Relaxed surfaces of AlCu8Si2 (P-3m1)

Miller indices refer to the conventional cell with roughly a = 4.0 Å, c = 9.8 Å. A slab's termination, or an adsorbate's site, needn't be the most stable one. Unless it was free, the lattice is the bulk crystal's, which may come from another functional.

A (01-13) slab (4 Al, 32 Cu and 8 Si atoms), relaxed in r2SCAN with the first 18 atoms held:
44
Lattice="4.0215 0 0 -2.0107 14.2642 0 0 0 23.0305" pbc="T T F"
Cu 0 9.9 9.91
Cu 2.011 11.391 10.01
Cu 0 12.883 10.111
Al 0 0 10.33
Cu 2.011 1.382 10.548
Cu 0 2.873 10.649
Cu 2.011 4.365 10.749
Si 0 5.567 11.161
Cu 2.011 7.098 11.218
Cu 2.011 9.717 11.812
Si 0 11.248 11.87
Cu 2.011 12.451 12.281
Cu 0 13.942 12.381
Cu 0 1.169 12.482
Al 2.011 2.551 12.701
Cu 0 3.933 12.919
Cu 2.011 5.424 13.02
Cu 0 6.916 13.12
Cu 2.005 7.602 7.216
Si -0.006 6.444 7.361
Cu 2.006 5.17 7.611
Cu -0.006 8.894 7.713
Cu 2.004 10.354 7.686
Al -0.006 11.702 7.86
Cu 2.005 13.1 8.163
Cu 2.004 0.305 8.305
Cu -0.005 1.717 8.461
Si 2.006 2.988 8.669
Cu -0.004 4.527 8.852
Si 2.01 8.694 9.398
Cu 0 7.319 9.667
Cu 0 9.497 13.363
Si 2.011 8.121 13.632
Cu 0.004 12.288 14.178
Si 2.015 13.827 14.361
Cu 2.016 0.834 14.569
Cu 0.007 2.246 14.726
Cu 2.017 3.715 14.868
Al 0.006 5.113 15.17
Cu 2.017 6.461 15.344
Cu 0.006 7.921 15.317
Cu 2.015 11.645 15.419
Si 0.006 10.371 15.669
Cu 2.017 9.213 15.814

A (01-13) slab (4 Al, 32 Cu and 8 Si atoms), relaxed in r2SCAN with the first 22 atoms held:
44
Lattice="4.0215 0 0 -2.0107 14.2642 0 0 0 23.0305" pbc="T T F"
Cu 2.005 7.602 5.966
Si -0.006 6.444 6.111
Cu 2.006 5.17 6.361
Cu 2.004 10.354 6.436
Cu -0.006 8.894 6.463
Al -0.006 11.702 6.61
Cu 2.005 13.1 6.913
Cu 2.004 0.305 7.055
Cu -0.005 1.717 7.211
Si 2.006 2.988 7.419
Cu -0.004 4.527 7.602
Si 2.01 8.694 8.148
Cu 0 7.319 8.417
Cu 0 9.9 8.66
Cu 2.011 11.391 8.76
Cu 0 12.883 8.861
Al 0 0 9.08
Cu 2.011 1.382 9.298
Cu 0 2.873 9.399
Cu 2.011 4.365 9.499
Si 0 5.567 9.911
Cu 2.011 7.098 9.968
Cu 2.013 9.684 10.492
Si 0 11.289 10.594
Cu 2.011 12.478 11.142
Cu 0 13.938 11.065
Cu 0 1.128 11.24
Al 2.01 2.575 11.483
Cu -0.001 3.985 11.691
Cu 2.011 5.436 11.78
Cu 0 6.905 11.774
Cu 0.002 9.493 12.041
Si 2.012 8.112 12.346
Cu 0.003 12.339 12.934
Si 2.015 13.854 13.176
Cu 2.015 0.831 13.29
Cu 0.006 2.261 13.458
Cu 2.016 3.748 13.636
Al 0.005 5.154 13.927
Cu 0.005 7.924 13.989
Cu 2.016 6.489 14.112
Cu 2.014 11.633 14.131
Si 0.004 10.365 14.36
Cu 2.016 9.205 14.524

A (01-13) slab with CH3 added as an adsorbate (8 Al, 1 C, 64 Cu, 3 H and 16 Si atoms), relaxed in r2SCAN with the first 44 atoms held:
92
Lattice="8.043 0 0 -2.0107 14.2642 0 0 0 23.0305" pbc="T T F"
Cu 2.005 7.602 5.966
Cu 6.026 7.602 5.966
Si -0.006 6.444 6.111
Si 4.016 6.444 6.111
Cu 2.006 5.17 6.361
Cu 6.028 5.17 6.361
Cu 2.004 10.354 6.436
Cu 6.026 10.354 6.436
Cu -0.006 8.894 6.463
Cu 4.015 8.894 6.463
Al -0.006 11.702 6.61
Al 4.015 11.702 6.61
Cu 2.005 13.1 6.913
Cu 6.026 13.1 6.913
Cu 2.004 0.305 7.055
Cu 6.025 0.305 7.055
Cu -0.005 1.717 7.211
Cu 4.016 1.717 7.211
Si 2.006 2.988 7.419
Si 6.028 2.988 7.419
Cu -0.004 4.527 7.602
Cu 4.017 4.527 7.602
Si 2.01 8.694 8.148
Si 6.032 8.694 8.148
Cu 0 7.319 8.417
Cu 4.021 7.319 8.417
Cu 0 9.9 8.66
Cu 4.021 9.9 8.66
Cu 2.011 11.391 8.76
Cu 6.032 11.391 8.76
Cu 0 12.883 8.861
Cu 4.021 12.883 8.861
Al 0 0 9.08
Al 4.021 0 9.08
Cu 2.011 1.382 9.298
Cu 6.032 1.382 9.298
Cu 0 2.873 9.399
Cu 4.021 2.873 9.399
Cu 2.011 4.365 9.499
Cu 6.032 4.365 9.499
Si 0 5.567 9.911
Si 4.021 5.567 9.911
Cu 2.011 7.098 9.968
Cu 6.032 7.098 9.968
Cu 1.881 9.705 10.596
Cu 6.148 9.689 10.559
Si 0.027 11.308 10.627
Si 4.002 11.256 10.615
Cu 4.09 13.954 11.041
Cu 0.005 7.815 11.054
Cu -0.05 13.924 11.065
Cu 4.024 1.08 11.244
Cu 0.019 1.197 11.238
Cu 6.03 12.375 11.202
Cu 2.031 12.525 11.163
Al 2.077 2.587 11.448
Al 5.992 2.572 11.453
Cu 0.009 3.865 11.685
Cu 4.048 4.074 11.737
Cu 1.838 5.462 11.74
Cu 6.244 5.48 11.741
Cu 4.019 9.288 11.883
Cu 4.036 6.616 12.009
Si 2.045 7.964 12.306
Si 6.015 7.979 12.298
Cu -0.081 9.859 12.503
Cu 4.025 12.423 12.918
Cu 0.055 12.486 13.046
Si 6.054 13.902 13.146
Si 2.046 13.906 13.231
Cu 2.043 0.874 13.277
Cu 6.053 0.857 13.286
Cu 0.021 2.226 13.516
Cu 4.049 2.284 13.456
Cu 2.007 3.722 13.606
Cu 6.071 3.737 13.591
Cu 0.019 7.667 13.682
Al 0.012 5.112 13.894
Cu 6.045 11.568 13.864
Cu 4.021 7.967 14.033
Cu 2.102 6.366 14.068
Cu 5.965 6.393 14.075
Cu 2.069 11.65 14.057
Al 4.04 4.932 14.176
Si 4.041 10.331 14.223
Cu 6.149 9.201 14.298
Cu 1.904 9.252 14.264
Si 0.027 10.675 14.773
C -0.101 10.937 16.654
H -0.782 11.763 16.865
H -0.491 10.039 17.134
H 0.877 11.164 17.078

A (01-13) slab (8 Al, 64 Cu and 16 Si atoms), relaxed in r2SCAN with the first 44 atoms held:
88
Lattice="8.043 0 0 -2.0107 14.2642 0 0 0 23.0305" pbc="T T F"
Cu 2.005 7.602 5.966
Cu 6.026 7.602 5.966
Si -0.006 6.444 6.111
Si 4.016 6.444 6.111
Cu 2.006 5.17 6.361
Cu 6.028 5.17 6.361
Cu 2.004 10.354 6.436
Cu 6.026 10.354 6.436
Cu -0.006 8.894 6.463
Cu 4.015 8.894 6.463
Al -0.006 11.702 6.61
Al 4.015 11.702 6.61
Cu 2.005 13.1 6.913
Cu 6.026 13.1 6.913
Cu 2.004 0.305 7.055
Cu 6.025 0.305 7.055
Cu -0.005 1.717 7.211
Cu 4.016 1.717 7.211
Si 2.006 2.988 7.419
Si 6.028 2.988 7.419
Cu -0.004 4.527 7.602
Cu 4.017 4.527 7.602
Si 2.01 8.694 8.148
Si 6.032 8.694 8.148
Cu 0 7.319 8.417
Cu 4.021 7.319 8.417
Cu 0 9.9 8.66
Cu 4.021 9.9 8.66
Cu 2.011 11.391 8.76
Cu 6.032 11.391 8.76
Cu 0 12.883 8.861
Cu 4.021 12.883 8.861
Al 0 0 9.08
Al 4.021 0 9.08
Cu 2.011 1.382 9.298
Cu 6.032 1.382 9.298
Cu 0 2.873 9.399
Cu 4.021 2.873 9.399
Cu 2.011 4.365 9.499
Cu 6.032 4.365 9.499
Si 0 5.567 9.911
Si 4.021 5.567 9.911
Cu 2.011 7.098 9.968
Cu 6.032 7.098 9.968
Cu 2.022 9.684 10.497
Cu 6.044 9.684 10.497
Si 0.024 11.291 10.589
Si 4.042 11.289 10.589
Cu 2.037 12.48 11.15
Cu 0.019 13.935 11.066
Cu 4.047 13.937 11.066
Cu 0.022 1.133 11.239
Cu 4.042 1.128 11.241
Cu 6.057 12.469 11.152
Al 2.035 2.571 11.48
Al 6.052 2.569 11.479
Cu 0.024 3.978 11.69
Cu 4.047 3.987 11.692
Cu 2.027 5.439 11.78
Cu 6.06 5.44 11.781
Cu 0.016 6.92 11.761
Cu 4.037 6.903 11.776
Cu 0.009 9.505 12.054
Cu 4.031 9.5 12.051
Si 2.027 8.114 12.354
Si 6.046 8.113 12.353
Cu 0.031 12.325 12.929
Cu 4.052 12.327 12.928
Si 2.042 13.858 13.183
Si 6.063 13.858 13.177
Cu 2.043 0.831 13.292
Cu 6.064 0.832 13.294
Cu 0.033 2.254 13.462
Cu 4.054 2.257 13.46
Cu 2.039 3.743 13.633
Cu 6.062 3.741 13.632
Al 4.05 5.142 13.939
Al 0.027 5.153 13.924
Cu 0.029 7.92 13.989
Cu 4.051 7.923 13.993
Cu 2.041 6.483 14.11
Cu 6.06 6.485 14.112
Cu 2.041 11.636 14.14
Cu 6.062 11.636 14.138
Si 0.031 10.361 14.371
Si 4.052 10.362 14.371
Cu 2.042 9.204 14.536
Cu 6.063 9.204 14.534
